Relaxed structures: F-43m ZnTe(110) on C2/m SrBi2O4(100)

1 cell of ZnTe(110) on 1 of SrBi2O4(100), with [1-10] along [010]; the film is strained by +0.8% and −0.8% in the plane and +0.3% along its normal. The learned potential PET-MAD placed the film on the substrate, for up to three pairs of terminations. DFT then relaxed up to 6 Å on each side of the interface, with the rest of the substrate held and the rest of the film rigid, and the same atoms of each slab alone.

The interface (8 Bi, 16 O, 4 Sr, 9 Te and 9 Zn atoms), relaxed in r2SCAN+rVV10:
46
Lattice="4.3374 0 0 0 6.0357 0 0 0 50.4" pbc="T T F"
Bi 2.169 3.102 7.174
O 0.003 3.734 7.472
O 2.171 5.21 7.518
Bi 4.337 5.894 7.599
O 2.171 2.382 9.068
O 0.001 5.843 9.613
Sr 0.001 3.428 10.232
Sr 2.17 0.557 10.754
O 2.169 4.189 11.382
O 0 1.597 11.922
Bi 2.169 4.112 13.397
O 2.169 0.244 13.55
O 0 4.797 13.543
Bi 0 0.891 13.836
Bi 0 3.786 16.725
O 2.169 4.433 17.012
O 0 5.916 17.018
Bi 2.169 0.565 17.164
O 0 3.08 18.639
O 2.169 0.508 19.179
Sr 2.17 4.103 19.748
Sr 0.001 1.27 20.369
O 0 4.902 20.886
O 2.173 2.325 21.6
Bi 0.004 4.739 22.923
O 0.007 0.845 23.004
Bi 2.172 1.556 23.52
O 2.176 5.313 23.752
Zn 2.178 4.703 25.713
Te 0.01 3.212 25.937
Te 2.182 0.241 27.882
Zn 0.014 1.726 28.069
Zn 2.184 4.776 30.072
Te 0.015 3.278 30.16
Te 2.184 0.232 32.267
Zn 0.016 1.733 32.267
Te 0.015 3.25 34.425
Zn 2.185 4.751 34.425
Te 2.184 0.232 36.582
Zn 0.016 1.733 36.582
Zn 2.184 4.741 38.709
Te 0.015 3.232 38.752
Te 2.181 0.238 40.858
Zn 0.014 1.751 40.964
Zn 2.176 4.287 42.506
Te 0.009 3.086 43.229

The strained slab of F-43m ZnTe(110) alone (9 Te and 9 Zn atoms), relaxed in r2SCAN+rVV10:
18
Lattice="4.3374 0 0 0 6.0357 0 0 0 30.72" pbc="T T F"
Te 0.017 3.075 6.555
Zn 2.184 4.278 7.277
Zn 0.019 1.744 8.823
Te 2.187 0.23 8.927
Te 0.021 3.226 11.032
Zn 2.19 4.734 11.077
Te 2.19 0.228 13.203
Zn 0.022 1.729 13.203
Te 0.021 3.246 15.36
Zn 2.191 4.747 15.36
Te 2.19 0.228 17.517
Zn 0.022 1.729 17.517
Zn 2.19 4.737 19.645
Te 0.021 3.229 19.687
Te 2.187 0.234 21.794
Zn 0.019 1.747 21.9
Zn 2.182 4.283 23.442
Te 0.015 3.083 24.165
